Relaxed structures: In(101) on VN(110) (rock salt structure)

The metal film is strained to fit the substrate, and the learned potential PET-MAD placed it. DFT then relaxed the substrate's upper half and the film's two nearest planes, with the rest of the film rigid.

The substrate's slab alone (30 N and 30 V atoms), relaxed in r2SCAN+rVV10:
60
Lattice="-5.788 4.0927 0 -2.894 -8.1855 0 0 0 28.4598" pbc="T T F"
N -7.23 -4.091 5.5
N -4.336 -4.091 5.5
N -7.23 0.001 5.5
N -4.336 0.001 5.5
N -1.442 0.001 5.5
V -4.337 -6.138 5.753
V -7.231 -2.045 5.753
V -4.337 -2.046 5.753
V -1.443 -2.046 5.753
V -4.337 2.047 5.753
V -8.674 -4.096 6.801
V -5.78 -4.096 6.801
V -2.886 -4.096 6.801
V -5.78 -0.003 6.801
V -2.886 -0.004 6.801
N -2.891 -6.143 6.971
N -5.785 -2.05 6.971
N -2.891 -2.05 6.971
N -5.785 2.043 6.971
N -2.891 2.043 6.971
V -4.341 -6.139 8.432
N -7.235 -4.093 8.432
N -4.341 -4.093 8.432
N -1.447 -4.093 8.432
V -7.235 -2.046 8.432
V -4.341 -2.046 8.432
V -1.447 -2.046 8.432
N -4.341 0 8.432
N -1.447 0 8.432
V -4.341 2.046 8.432
V -2.888 -8.101 9.8
V -5.771 -3.96 9.808
V -2.887 -3.971 9.804
V -5.788 -0.108 9.816
V -2.906 -0.147 9.802
N -2.896 2.041 9.848
N -2.873 -6.081 9.897
N -2.902 -2.059 9.93
N -5.783 -2.039 9.933
N -5.82 2.039 9.874
N -7.239 -4.111 11.286
N -4.353 -4.033 11.327
N -4.344 -0.064 11.319
N -7.234 -0.004 11.329
N -1.447 0.011 11.29
V -4.397 -6.089 11.395
V -4.336 2 11.394
V -7.304 -2.073 11.541
V -1.381 -2.037 11.533
V -4.36 -2.041 11.725
V -2.898 -8.151 12.529
V -5.826 -4.272 12.539
V -2.9 -4.234 12.546
V -2.883 0.154 12.526
V -5.788 0.249 12.557
N -2.954 -6.163 12.848
N -5.838 -2.061 12.759
N -2.856 -2.025 12.767
N -2.908 2.04 12.862
N -5.741 2.166 12.866

The strained film alone (24 In atoms), relaxed in r2SCAN+rVV10:
24
Lattice="-5.788 4.0927 0 -2.894 -8.1855 0 0 0 28.4598" pbc="T T F"
In -3.828 -7.394 14.974
In -6.814 -5.372 15.001
In -3.889 -4.011 15.008
In -1.026 -2.631 14.99
In -6.712 -1.969 15.028
In -3.862 -0.555 15
In -4.81 -5.706 17.595
In -1.918 -4.321 17.613
In -7.609 -3.61 17.616
In -4.711 -2.244 17.623
In -1.824 -0.868 17.605
In -4.822 1.126 17.607
In -2.787 -6.07 20.107
In -5.681 -4.024 20.107
In -2.787 -2.659 20.107
In -5.681 -0.613 20.107
In -2.787 0.751 20.107
In -5.681 2.798 20.107
In -3.658 -4.428 22.806
In -6.552 -2.381 22.806
In -3.658 -1.017 22.806
In -0.764 0.347 22.806
In -6.552 1.029 22.806
In -3.658 2.393 22.806

The substrate's slab alone (30 N and 30 V atoms), relaxed in r2SCAN+rVV10:
60
Lattice="-5.788 4.0927 0 -2.894 -8.1855 0 0 0 28.4598" pbc="T T F"
N -7.23 -4.091 5.5
N -4.336 -4.091 5.5
N -7.23 0.001 5.5
N -4.336 0.001 5.5
N -1.442 0.001 5.5
V -4.337 -6.138 5.753
V -7.231 -2.045 5.753
V -4.337 -2.046 5.753
V -1.443 -2.046 5.753
V -4.337 2.047 5.753
V -8.674 -4.096 6.801
V -5.78 -4.096 6.801
V -2.886 -4.096 6.801
V -5.78 -0.003 6.801
V -2.886 -0.004 6.801
N -2.891 -6.143 6.971
N -5.785 -2.05 6.971
N -2.891 -2.05 6.971
N -5.785 2.043 6.971
N -2.891 2.043 6.971
V -4.341 -6.139 8.432
N -7.235 -4.093 8.432
N -4.341 -4.093 8.432
N -1.447 -4.093 8.432
V -7.235 -2.046 8.432
V -4.341 -2.046 8.432
V -1.447 -2.046 8.432
N -4.341 0 8.432
N -1.447 0 8.432
V -4.341 2.046 8.432
V -5.787 -4.1 9.809
V -2.893 -4.1 9.809
V -5.787 -0.007 9.809
V -2.893 -0.007 9.809
V -5.787 4.086 9.809
N -2.895 -6.144 9.898
N -5.789 -2.051 9.898
N -2.895 -2.051 9.898
N -5.789 2.041 9.898
N -2.895 2.041 9.898
N -7.237 -4.097 11.314
N -4.343 -4.097 11.314
N -1.449 -4.097 11.314
N -4.343 -0.004 11.314
N -1.449 -0.004 11.314
V -4.346 -6.143 11.512
V -7.24 -2.05 11.512
V -4.346 -2.05 11.512
V -1.452 -2.05 11.512
V -4.346 2.043 11.512
V -5.791 -4.096 12.536
V -2.897 -4.096 12.536
V -5.791 -0.003 12.536
V -2.897 -0.003 12.536
V -0.003 -0.003 12.536
N -2.898 -6.142 12.806
N -5.792 -2.049 12.806
N -2.898 -2.049 12.806
N -5.792 2.044 12.806
N -2.898 2.043 12.806

The strained film alone (24 In atoms), relaxed in r2SCAN+rVV10:
24
Lattice="-5.788 4.0927 0 -2.894 -8.1855 0 0 0 28.4598" pbc="T T F"
In -4.267 -4.09 14.912
In -1.373 -2.726 14.912
In -7.161 -2.044 14.912
In -4.267 -0.68 14.912
In -1.373 0.685 14.912
In -4.267 2.731 14.912
In -5.103 -5.788 17.536
In -2.209 -4.423 17.536
In -7.997 -3.741 17.536
In -5.103 -2.377 17.536
In -2.209 -1.013 17.536
In -5.103 1.034 17.536
In -3.136 -6.207 20.04
In -6.03 -4.16 20.04
In -3.136 -2.796 20.04
In -6.03 -0.75 20.04
In -3.136 0.615 20.04
In -6.03 2.661 20.04
In -4.007 -4.564 22.739
In -6.901 -2.518 22.739
In -4.007 -1.154 22.739
In -1.113 0.211 22.739
In -6.901 0.893 22.739
In -4.007 2.257 22.739
